Relaxed structures from a DFT study of interstitial O near the interface of amorphous Al2O3 on amorphous InGaZnO4

They can include metastable forms and reference structures, such as a clean host or a free molecule. Learned potentials proposed many of the starting structures, and made any amorphous part.

A periodic cell (Al52Ga20In20O159Zn20), relaxed in r2SCAN:
271
Lattice="11 0 0 0 11 0 0 0 25.6374" pbc="T T T"
O 7.581 9.483 0.224
Ga 8.302 3.753 0.319
O 0.284 9.92 0.251
In 2.576 3.947 0.494
Zn 6.955 0.255 0.682
Zn 3.565 0.533 0.683
O 5.715 7.19 0.668
Ga 5.698 5.302 1.078
O 8.973 5.327 1.106
In 3.583 7.511 1.084
O 1.395 7.721 1.141
In 9.416 9.088 1.054
O 5.857 3.229 1.176
In 10.953 6.146 1.176
O 3.844 5.385 1.314
O 3.097 2.199 1.638
O 9.088 2.657 1.609
Zn 10.99 2.892 1.647
O 3.349 9.81 1.601
O 0.419 0.972 1.75
Zn 1.473 9.642 1.849
O 0.933 4.471 2.176
O 5.825 0.279 2.347
O 9.641 7.544 2.538
O 8.797 10.604 2.455
Ga 5.793 2.111 2.568
O 6.396 5.549 2.866
Zn 8.451 5.81 2.965
Ga 10.371 0.299 3.086
O 4.301 7.692 3.089
Ga 2.843 2.014 3.431
Zn 8.847 2.873 3.505
O 0.397 9.723 3.497
In 4.273 9.87 3.497
O 1.046 6.709 3.701
O 7.157 2.083 3.816
O 4.594 2.677 3.885
Zn 4.986 4.688 3.97
Ga 1.331 4.867 3.967
Ga 10.732 7.975 3.974
In 7.382 10.912 4.119
O 2.906 0.354 4.165
O 1.623 2.996 4.34
O 9.361 4.538 4.263
Zn 2.873 7.104 4.261
In 6.04 7.314 4.285
O 10.095 1.457 4.485
O 6.031 9.379 4.46
O 3.199 5.175 4.551
O 7.935 6.879 4.992
Zn 1.597 10.177 5.035
O 2.947 8.818 5.118
Ga 5.723 2.414 5.492
O 6.177 4.223 5.523
O 8.767 10.044 5.467
Zn 0.107 2.939 5.628
O 10.654 8.106 5.775
O 6.602 0.886 5.931
O 0.841 4.892 5.891
In 8.278 4.975 5.967
O 5.049 6.808 6.101
In 2.783 4.024 6.36
In 9.765 0.525 6.481
O 4.149 2.316 6.568
In 8.668 8.221 6.588
Zn 0.282 6.514 6.74
O 0.812 10.726 6.723
In 3.864 8.263 6.923
Zn 2.747 0.918 7.049
O 9.712 2.615 7.014
O 1.486 2.486 7.123
Zn 5.635 5.37 7.348
O 4.135 10.377 7.257
O 9.398 6.282 7.393
O 1.735 7.664 7.609
In 6.354 10.796 7.637
O 7.422 4.409 7.792
O 7.029 8.786 7.773
Ga 0.806 9.278 7.893
O 3.978 4.497 7.998
O 8.428 0.394 8.136
In 8.075 2.534 8.507
Ga 4.401 2.712 8.536
O 6.063 1.869 8.628
O 10.102 9.031 8.605
In 0.225 3.014 8.733
Zn 8.521 5.49 9.031
O 4.178 8.319 9.031
O 3.318 1.157 9.076
O 5.907 6.101 9.217
Ga 3.862 10.219 9.152
O 1.949 9.755 9.341
O 10.944 1.096 9.518
O 9.442 3.783 9.634
Zn 2.249 7.575 9.572
In 6.295 8.125 9.634
O 5.681 10.366 9.753
O 1.65 3.884 9.939
In 9.36 10.902 9.984
Zn 1.647 0.519 10.099
Ga 9.952 7.878 10.108
O 8.286 7.052 10.21
Ga 4.704 5.292 10.337
O 0.455 6.896 10.333
O 4.509 3.428 10.359
Zn 6.109 1.213 10.505
O 8.061 1.48 10.569
O 3.209 6.419 10.767
Ga 2.847 3.023 11.139
O 9.752 9.337 11.282
In 1.069 5.277 11.531
O 2.235 1.385 11.678
In 9.246 2.778 11.694
O 3.332 9.304 11.889
O 5.466 5.959 11.966
Zn 7.511 6.249 11.983
Ga 4.235 7.543 11.95
O 5.879 8.54 11.957
O 5.263 1.16 12.196
O 0.022 3.557 12.269
O 8.367 4.594 12.373
Zn 4.953 10.306 12.391
O 2.693 4.242 12.469
O 10.182 0.984 12.711
Ga 0.982 1.279 13.012
Ga 9.774 8.935 13.087
O 8.274 7.761 13.195
Ga 2.218 9.117 13.348
Zn 3.914 5.28 13.399
O 0.528 8.251 13.42
Ga 6.118 1.848 13.62
O 6.184 3.724 13.553
O 0.522 5.607 13.604
O 3.375 7.211 13.552
O 7.948 2.135 13.69
Ga 6.677 8.461 13.774
O 1.528 10.763 13.926
Al 7.975 4.071 14.005
Al 0.132 3.965 14.056
O 6.259 10.236 14.079
O 1.021 2.475 14.367
O 5.207 4.321 14.414
O 9.495 9.927 14.583
Al 0.57 6.949 14.66
In 9.429 1.049 14.79
O 9.527 3.747 14.856
O 7.505 5.499 15.027
O 3.079 9.205 15.074
O 5.743 7.595 15.2
O 5.414 1.519 15.326
Al 3.613 7.516 15.419
O 10.138 7.23 15.62
Al 5.799 5.576 15.745
O 4.05 5.799 15.7
O 1.899 6.801 15.748
Al 1.949 10.446 15.669
Al 6.221 10.958 15.699
O 3.052 3.437 15.903
Al 1.439 2.535 16.115
O 0.674 4.276 16.104
Al 8.558 6.503 16.116
Al 9.808 8.975 16.062
O 7.874 0.327 16.217
Al 2.432 5.088 16.193
O 2.276 1.008 16.313
Al 4.615 2.8 16.378
O 8.151 8.297 16.354
O 0.453 9.679 16.38
O 10.581 1.869 16.516
Al 9.871 3.587 16.69
O 5.513 9.777 16.782
O 5.782 4.071 16.855
Al 6.468 8.208 16.905
O 8.131 2.81 17.245
O 8.965 5.142 17.214
O 6.734 6.387 17.311
O 3.944 7.736 17.356
Al 7.321 4.315 17.632
O 2.722 10.177 17.693
Al 7.935 1.159 17.775
O 4.334 1.907 17.883
O 2.482 5.252 17.95
Al 4.202 9.367 17.889
Al 2.662 1.074 18.145
O 1.565 2.592 18.096
Al 0.974 9.597 18.093
Al 2.74 6.915 18.394
O 10.347 3.525 18.531
O 6.514 0.533 18.639
O 1.37 7.975 18.607
O 10.183 9.108 18.576
Al 10.906 1.795 18.653
Al 1.145 4.315 18.707
O 6.701 8.498 18.698
O 9.338 0.829 18.784
O 0.876 0.211 18.856
O 0.113 5.766 18.948
Al 7.203 6.797 19.13
Al 9.457 5.065 19.233
O 7.488 4.752 19.341
O 8.936 6.859 19.342
Al 10.69 7.459 19.306
Al 5.147 1.529 19.449
O 4.557 9.378 19.665
Al 9.489 10.315 19.673
Al 6.393 9.974 19.793
O 3.371 0.915 19.879
O 3.465 6.765 19.996
O 5.953 6.398 20.34
O 6.003 2.817 20.449
O 1.879 4.253 20.396
O 0.456 1.927 20.469
O 8.001 10.158 20.515
Al 0.972 0.213 20.739
Al 6.169 4.638 20.784
Al 4.854 7.777 20.766
O 5.595 0.372 20.878
O 2.082 9.79 20.879
O 9.772 4.723 20.963
O 0.106 7.502 21.037
Al 3.772 10.51 20.957
Al 2.957 5.487 21.094
O 10.445 10.384 21.11
Al 1.3 3.001 21.511
O 6.21 8.781 21.479
O 4.392 4.583 21.65
Al 6.608 1.673 21.816
Al 0.062 5.795 21.827
Al 1.675 8.192 21.794
O 3.62 8.26 22.033
Al 7.602 9.618 22.148
O 1.828 6.296 22.185
O 8.274 2.349 22.258
O 7.195 4.865 22.307
Al 8.879 4.201 22.405
O 2.703 2.462 22.52
O 1.001 0.491 22.558
O 0.434 3.981 22.66
O 3.886 10.954 22.768
Al 4.156 3.375 22.923
Al 10.614 10.252 22.894
O 7.004 0.109 23.018
O 9.068 9.084 23.01
O 5.624 2.405 23.131
O 9.793 5.942 23.113
Al 2.48 0.86 23.324
O 0.779 8.878 23.296
O 5.034 6.448 23.621
Al 6.587 5.764 23.715
Al 4.154 7.918 23.652
Al 9.285 7.467 23.776
Al 5.366 10.838 23.751
Al 8.705 1.722 23.879
O 10.002 0.537 24.207
O 9.314 3.544 24.222
O 7.587 7.168 24.204
Al 0.098 3.947 24.35
O 5.367 9.134 24.265
O 4.071 3.484 24.691
O 2.837 8.055 24.782
O 2.157 0.534 24.982
Al 5.722 2.652 25.026
Al 1.053 8.402 25.026
O 6.701 4.61 25.1
O 5.206 0.818 25.237
O 7.507 1.955 25.189
O 1 5.161 25.224
O 10.275 7.669 25.241
Al 6.565 8.225 25.21
O 0.597 2.585 25.355
Al 0.451 0.751 25.515

A periodic cell (Al52Ga20In20O159Zn20, charge +2), relaxed in r2SCAN:
271
Lattice="11 0 0 0 11 0 0 0 25.6374" pbc="T T T"
O 7.599 9.496 0.242
Ga 8.317 3.776 0.33
O 0.303 9.937 0.272
In 2.603 3.975 0.496
Zn 6.986 0.275 0.697
Zn 3.583 0.552 0.695
O 5.723 7.203 0.677
Ga 5.722 5.319 1.087
O 8.981 5.356 1.118
In 3.593 7.52 1.103
In 9.432 9.105 1.077
O 5.902 3.252 1.19
In 10.957 6.171 1.186
O 1.409 7.735 1.167
O 3.868 5.391 1.359
O 3.118 2.231 1.634
O 9.105 2.685 1.625
O 3.363 9.825 1.604
Zn 0.01 2.925 1.656
O 0.441 1.003 1.77
Zn 1.486 9.654 1.873
O 0.931 4.514 2.212
O 5.853 0.311 2.369
O 8.805 10.633 2.475
Ga 5.809 2.142 2.585
O 9.656 7.577 2.589
O 6.403 5.581 2.891
Zn 8.46 5.846 2.97
Ga 10.378 0.335 3.094
O 4.276 7.715 3.125
Ga 2.847 2.053 3.42
Zn 8.839 2.906 3.509
O 0.412 9.765 3.534
In 4.299 9.9 3.486
O 1.042 6.762 3.806
O 7.15 2.123 3.873
O 4.592 2.723 3.888
Zn 4.953 4.729 3.948
Ga 1.339 4.91 3.99
Ga 10.734 8.039 4.035
O 2.945 0.393 4.14
In 7.374 10.934 4.135
O 9.334 4.569 4.286
Zn 2.864 7.176 4.336
In 6.023 7.335 4.302
O 1.658 3.031 4.377
O 10.097 1.487 4.505
O 6.037 9.393 4.469
O 3.192 5.231 4.606
O 7.915 6.922 5.04
Zn 1.641 10.281 5.031
O 2.971 8.898 5.195
Ga 5.708 2.438 5.478
O 8.758 10.064 5.483
Zn 0.087 2.954 5.613
O 6.119 4.264 5.552
O 6.488 0.863 5.934
O 0.808 4.876 5.911
O 10.661 8.174 5.867
In 8.227 5 5.967
O 5.049 6.88 6.155
In 2.763 4.034 6.365
In 9.751 0.547 6.492
O 4.125 2.336 6.603
In 8.611 8.263 6.619
Zn 0.217 6.482 6.722
O 0.807 10.757 6.73
O 9.692 2.632 7.032
In 3.849 8.311 6.994
Zn 2.695 0.931 7.19
O 1.468 2.505 7.163
Zn 5.614 5.406 7.332
O 9.347 6.308 7.406
O 4.042 10.42 7.514
O 1.729 7.596 7.587
Ga 0.726 9.18 7.718
In 6.242 10.842 7.689
O 7.387 4.407 7.804
O 6.962 8.85 7.825
O 8.344 0.419 8.112
O 3.949 4.547 8.055
In 8.052 2.549 8.512
Ga 4.428 2.748 8.488
O 10.043 9.04 8.547
O 6.039 1.859 8.656
In 0.17 3.024 8.72
Zn 8.484 5.499 9.024
O 4.128 8.228 9.142
O 5.886 6.098 9.242
O 3.229 1.347 9.26
O 1.862 9.668 9.274
Ga 3.776 10.092 9.418
O 10.802 1.117 9.488
Zn 2.155 7.509 9.543
O 9.423 3.817 9.663
In 6.276 8.12 9.655
O 5.597 10.38 9.924
In 9.228 10.899 9.937
Zn 1.412 0.337 10.018
O 1.628 3.817 10.002
Ga 9.909 7.903 10.045
Ga 4.583 5.264 10.206
O 8.247 7.075 10.198
O 0.364 6.855 10.265
O 4.524 3.413 10.362
Zn 6.048 1.323 10.565
O 8.01 1.513 10.593
Ga 2.861 2.653 10.808
O 3.037 6.27 10.803
O 9.733 9.362 11.238
In 1.049 5.255 11.435
O 2.001 1.226 11.576
In 9.151 2.863 11.711
O 3.385 9.373 11.714
O 5.32 5.89 11.931
Zn 7.466 6.282 11.919
Ga 4.168 7.482 11.904
O 5.88 8.413 11.963
O 5.177 1.209 12.249
O 10.912 3.689 12.325
O 8.057 4.545 12.34
Zn 5.101 10.291 12.277
O 2.949 3.722 12.598
O 10.088 1.107 12.776
Ga 0.879 1.147 12.979
Ga 9.794 8.876 13.025
O 8.29 7.716 13.17
O 0.589 8.294 13.287
Ga 2.336 9.177 13.281
Zn 4.432 4.947 13.405
O 0.888 5.598 13.522
O 3.28 7.415 13.482
O 2.841 2.729 13.575
Ga 5.919 2.018 13.687
O 7.787 2.213 13.763
Ga 6.693 8.419 13.767
O 1.523 10.756 13.947
O 5.859 3.818 13.984
Al 7.723 4.094 14.016
O 6.296 10.192 14.039
O 1.422 2.611 14.122
Al 0.093 4.126 14.075
Al 0.774 7.006 14.508
O 9.508 9.886 14.514
In 9.224 0.983 14.73
O 9.446 4.01 14.77
O 7.418 5.603 14.999
O 3.16 9.281 15.069
O 5.747 7.632 15.231
O 4.146 5.708 15.288
Al 3.688 7.557 15.315
O 5.338 1.449 15.392
O 10.264 7.194 15.406
O 2.011 6.826 15.707
Al 1.978 10.432 15.7
Al 6.185 10.913 15.658
O 0.728 4.288 15.898
Al 5.83 5.729 15.872
Al 8.722 6.436 15.913
O 3.103 3.443 15.971
Al 9.887 8.917 15.953
O 10.609 1.984 16.06
Al 1.467 2.567 16.131
Al 2.492 5.109 16.081
O 7.841 0.269 16.216
O 2.251 1.023 16.311
O 8.273 8.177 16.325
O 0.468 9.652 16.383
Al 4.637 2.759 16.456
Al 9.796 3.573 16.586
O 5.777 4.11 16.778
O 5.566 9.739 16.797
Al 6.601 8.231 16.942
O 8.115 2.793 17.148
O 8.943 5.155 17.138
O 3.959 7.671 17.278
O 6.63 6.412 17.392
Al 7.325 4.319 17.607
O 2.736 10.16 17.665
Al 7.926 1.149 17.76
O 2.497 5.254 17.849
Al 4.214 9.312 17.848
O 4.307 1.92 17.956
O 1.518 2.603 18.064
Al 0.973 9.589 18.117
Al 2.646 1.047 18.172
O 10.318 3.499 18.429
Al 2.757 6.904 18.361
O 6.521 0.558 18.644
O 1.385 7.951 18.575
O 10.225 9.112 18.642
O 9.387 0.841 18.713
Al 1.192 4.337 18.693
O 6.833 8.536 18.709
Al 10.925 1.837 18.811
O 0.913 0.242 18.854
O 0.124 5.739 18.906
Al 7.237 6.807 19.145
Al 9.469 5.041 19.239
O 7.522 4.709 19.317
Al 10.709 7.443 19.314
O 8.967 6.823 19.353
Al 5.141 1.514 19.499
O 4.588 9.343 19.622
Al 9.508 10.338 19.687
Al 6.42 9.979 19.801
O 3.338 0.88 19.915
O 3.498 6.748 19.957
O 5.99 6.387 20.338
O 1.927 4.254 20.368
O 0.489 1.949 20.518
O 6.019 2.802 20.469
O 8.018 10.249 20.534
Al 1.037 0.208 20.761
Al 6.188 4.624 20.795
Al 4.89 7.766 20.756
O 5.583 0.349 20.881
O 2.092 9.748 20.856
O 9.82 4.684 20.959
O 0.135 7.475 21.033
Al 3.791 10.456 20.976
Al 2.997 5.496 21.087
O 10.476 10.429 21.111
O 6.257 8.783 21.438
Al 1.359 3.031 21.538
O 4.421 4.585 21.645
Al 6.631 1.659 21.842
Al 1.69 8.182 21.801
Al 0.093 5.791 21.85
O 3.664 8.274 22.017
O 1.872 6.302 22.179
Al 7.624 9.636 22.151
O 8.298 2.351 22.269
O 7.219 4.872 22.305
Al 8.895 4.205 22.409
O 2.745 2.474 22.534
O 1.058 0.481 22.56
O 0.499 4.02 22.677
O 3.905 10.942 22.782
Al 4.193 3.395 22.941
Al 10.641 10.268 22.9
O 7.002 0.111 23.019
O 9.094 9.099 23.002
O 5.65 2.415 23.146
O 9.805 5.954 23.103
Al 2.52 0.871 23.342
O 0.795 8.876 23.298
O 5.052 6.449 23.604
Al 6.611 5.778 23.716
Al 4.172 7.92 23.655
Al 9.305 7.483 23.779
Al 5.379 10.838 23.775
Al 8.748 1.748 23.894
O 10.041 0.556 24.207
O 9.347 3.563 24.221
O 7.605 7.185 24.208
O 5.389 9.131 24.267
Al 0.127 3.967 24.364
O 4.105 3.509 24.706
O 2.852 8.052 24.788
O 2.178 0.554 24.996
Al 5.753 2.663 25.037
Al 1.071 8.415 25.039
O 6.726 4.628 25.104
O 7.54 1.969 25.198
O 1.02 5.183 25.246
Al 6.586 8.236 25.224
O 5.231 0.831 25.254
O 10.29 7.686 25.252
O 0.618 2.606 25.371
Al 0.476 0.77 25.532

A periodic cell (Al52Ga20In20O159Zn20), relaxed in r2SCAN:
271
Lattice="11 0 0 0 11 0 0 0 25.6374" pbc="T T T"
O 7.588 9.474 0.221
O 0.294 9.91 0.247
Ga 8.315 3.749 0.317
In 2.585 3.937 0.493
Zn 6.969 0.246 0.698
Zn 3.574 0.526 0.687
O 5.723 7.181 0.673
Ga 5.703 5.29 1.078
O 8.979 5.323 1.106
In 3.59 7.503 1.084
O 1.402 7.712 1.142
In 9.423 9.084 1.05
O 5.855 3.217 1.178
In 10.959 6.137 1.174
O 3.849 5.375 1.318
O 3.095 2.19 1.643
O 9.098 2.655 1.609
Zn -0.001 2.885 1.643
O 3.349 9.803 1.603
O 0.417 0.963 1.747
Zn 1.473 9.635 1.852
O 0.938 4.465 2.175
O 5.819 0.275 2.353
O 8.787 10.605 2.447
O 9.636 7.542 2.534
Ga 5.788 2.108 2.576
O 6.391 5.539 2.869
Zn 8.445 5.812 2.961
Ga 10.36 0.3 3.083
O 4.29 7.684 3.093
Ga 2.83 2.012 3.435
Zn 8.844 2.874 3.503
O 0.386 9.721 3.493
In 4.261 9.867 3.503
O 1.033 6.703 3.703
O 7.156 2.083 3.817
O 4.582 2.671 3.891
Zn 4.968 4.686 3.964
Ga 1.32 4.86 3.971
Ga 10.722 7.974 3.972
In 7.365 10.916 4.121
O 2.892 0.35 4.166
O 1.608 2.991 4.346
O 9.352 4.54 4.262
Zn 2.859 7.1 4.263
In 6.025 7.309 4.287
O 10.088 1.457 4.486
O 6.02 9.376 4.463
O 3.184 5.17 4.562
O 7.921 6.878 4.988
Zn 1.579 10.18 5.038
O 2.927 8.817 5.115
Ga 5.687 2.421 5.508
O 6.151 4.226 5.524
O 8.749 10.055 5.468
Zn 0.095 2.94 5.639
O 10.632 8.111 5.771
O 6.564 0.891 5.931
O 0.825 4.896 5.896
In 8.264 4.973 5.962
O 5.024 6.809 6.101
In 2.762 4.036 6.384
In 9.74 0.539 6.486
O 4.117 2.329 6.588
In 8.645 8.227 6.58
Zn 0.256 6.519 6.74
O 0.788 10.735 6.721
In 3.841 8.268 6.922
O 9.686 2.63 7.018
Zn 2.715 0.921 7.063
O 1.462 2.499 7.145
Zn 5.616 5.369 7.341
O 4.106 10.38 7.266
O 9.373 6.289 7.388
O 1.7 7.674 7.606
In 6.317 10.802 7.639
O 7.399 4.417 7.783
O 7.003 8.792 7.755
Ga 0.77 9.287 7.894
O 3.96 4.505 8.033
O 8.39 0.413 8.133
In 8.036 2.546 8.511
Ga 4.353 2.704 8.573
O 10.064 9.051 8.609
O 6.024 1.882 8.652
In 0.183 3.029 8.748
Zn 8.485 5.513 9.025
O 4.158 8.316 9.024
O 3.284 1.14 9.081
O 5.892 6.096 9.215
Ga 3.835 10.21 9.171
O 1.915 9.753 9.341
O 10.911 1.104 9.516
O 9.39 3.803 9.645
Zn 2.199 7.584 9.566
In 6.275 8.126 9.614
O 5.668 10.358 9.749
O 1.576 3.935 9.956
In 9.322 10.92 9.978
Zn 1.619 0.523 10.098
Ga 9.912 7.92 10.132
O 8.253 7.078 10.207
Ga 4.632 5.288 10.28
O 0.405 6.926 10.347
O 4.417 3.426 10.388
Zn 6.08 1.205 10.522
O 8.029 1.494 10.58
O 3.165 6.423 10.727
Ga 2.746 3.08 11.184
O 9.764 9.387 11.303
In 0.968 5.319 11.563
O 2.128 1.43 11.675
In 9.164 2.837 11.701
O 3.346 9.313 11.83
O 5.393 5.928 11.937
Ga 4.217 7.525 11.898
O 5.895 8.488 11.944
Zn 7.451 6.27 11.963
O 5.205 1.109 12.187
O 10.955 3.575 12.287
O 8.257 4.605 12.389
Zn 4.988 10.254 12.386
O 2.582 4.317 12.503
O 10.063 1.06 12.788
Ga 0.902 1.258 13.028
Ga 9.794 8.971 13.117
O 8.313 7.78 13.168
Ga 2.258 9.087 13.319
Zn 3.955 5.229 13.397
O 0.54 8.257 13.434
O 3.345 7.266 13.498
Ga 5.892 1.917 13.641
O 0.375 5.626 13.638
O 7.678 2.306 13.749
O 5.08 3.59 13.726
Ga 6.718 8.437 13.763
O 1.541 10.745 13.882
Al 0.122 3.949 14.08
Al 7.955 4.15 14.064
O 6.138 4.49 14.146
O 6.275 10.189 14.075
O 1.034 2.463 14.362
O 9.516 9.97 14.615
Al 0.594 6.961 14.68
In 9.294 1.14 14.796
O 9.508 3.628 14.868
O 7.735 5.649 15.085
O 3.111 9.197 15.069
O 5.793 7.56 15.196
O 5.353 1.425 15.378
O 4.139 5.699 15.418
Al 3.663 7.486 15.352
Al 5.925 5.61 15.646
Al 1.973 10.447 15.621
O 1.98 6.743 15.697
O 10.251 7.296 15.744
Al 6.222 10.914 15.689
O 3.086 3.395 15.887
Al 1.455 2.503 16.11
O 0.695 4.256 16.072
Al 2.488 5.044 16.127
Al 9.857 9.039 16.107
O 7.857 0.349 16.221
Al 8.7 6.559 16.231
O 2.312 0.983 16.316
Al 4.628 2.75 16.402
O 8.209 8.324 16.413
O 0.512 9.708 16.383
O 10.6 1.85 16.546
Al 9.885 3.553 16.715
O 5.815 4.069 16.721
O 5.555 9.722 16.786
Al 6.524 8.18 16.924
O 8.133 2.815 17.28
O 9.023 5.123 17.258
O 6.764 6.358 17.334
O 3.977 7.663 17.301
Al 7.317 4.341 17.61
O 2.782 10.159 17.724
Al 7.933 1.158 17.797
O 4.352 1.927 17.931
O 2.535 5.217 17.889
Al 4.235 9.301 17.874
O 1.599 2.572 18.084
Al 1.036 9.59 18.086
Al 2.69 1.048 18.155
Al 2.766 6.876 18.366
O 10.389 3.505 18.539
O 6.52 0.508 18.65
Al 10.93 1.769 18.632
O 1.407 7.95 18.572
O 10.224 9.1 18.554
Al 1.194 4.289 18.687
O 6.719 8.461 18.719
O 9.352 0.805 18.778
O 0.91 0.198 18.851
O 0.167 5.745 18.948
Al 9.497 5.041 19.215
Al 7.227 6.763 19.154
O 7.483 4.744 19.336
O 8.973 6.84 19.309
Al 10.73 7.443 19.282
Al 5.16 1.505 19.477
O 4.576 9.34 19.661
Al 9.511 10.291 19.665
Al 6.409 9.948 19.8
O 3.386 0.891 19.899
O 3.491 6.734 19.971
O 1.921 4.226 20.376
O 5.976 6.38 20.368
O 0.478 1.909 20.461
O 6.024 2.793 20.465
O 8.022 10.131 20.512
Al 0.994 0.197 20.735
Al 6.185 4.615 20.794
Al 4.874 7.757 20.764
O 5.611 0.343 20.89
O 2.095 9.763 20.871
O 9.78 4.716 20.953
O 0.123 7.493 21.017
Al 3.787 10.476 20.959
Al 2.979 5.469 21.083
O 10.466 10.367 21.101
Al 1.321 2.986 21.499
O 6.224 8.767 21.487
O 4.41 4.566 21.653
Al 6.626 1.651 21.829
Al 0.071 5.788 21.812
Al 1.686 8.175 21.788
O 3.634 8.232 22.026
Al 7.618 9.605 22.149
O 1.84 6.277 22.164
O 8.292 2.332 22.262
O 7.213 4.845 22.314
Al 8.898 4.186 22.401
O 2.716 2.448 22.521
O 1.02 0.468 22.554
O 0.445 3.966 22.645
O 3.897 10.93 22.771
Al 4.17 3.359 22.926
Al 10.63 10.238 22.888
O 7.019 0.094 23.023
O 9.085 9.072 23.009
O 5.635 2.386 23.138
O 9.811 5.935 23.104
Al 2.494 0.845 23.323
O 0.79 8.857 23.291
O 5.047 6.431 23.627
Al 6.601 5.749 23.718
Al 4.165 7.901 23.651
Al 9.299 7.455 23.775
Al 5.378 10.821 23.755
Al 8.722 1.713 23.885
O 10.018 0.527 24.204
O 9.33 3.537 24.22
O 7.6 7.155 24.205
Al 0.116 3.937 24.34
O 5.377 9.116 24.266
O 4.082 3.471 24.693
O 2.846 8.039 24.779
O 2.169 0.525 24.982
Al 5.732 2.634 25.031
Al 1.063 8.389 25.025
O 6.713 4.599 25.107
O 5.218 0.802 25.241
O 7.52 1.945 25.192
O 1.011 5.152 25.22
O 10.285 7.658 25.241
Al 6.574 8.21 25.211
O 0.61 2.577 25.351
Al 0.462 0.742 25.512
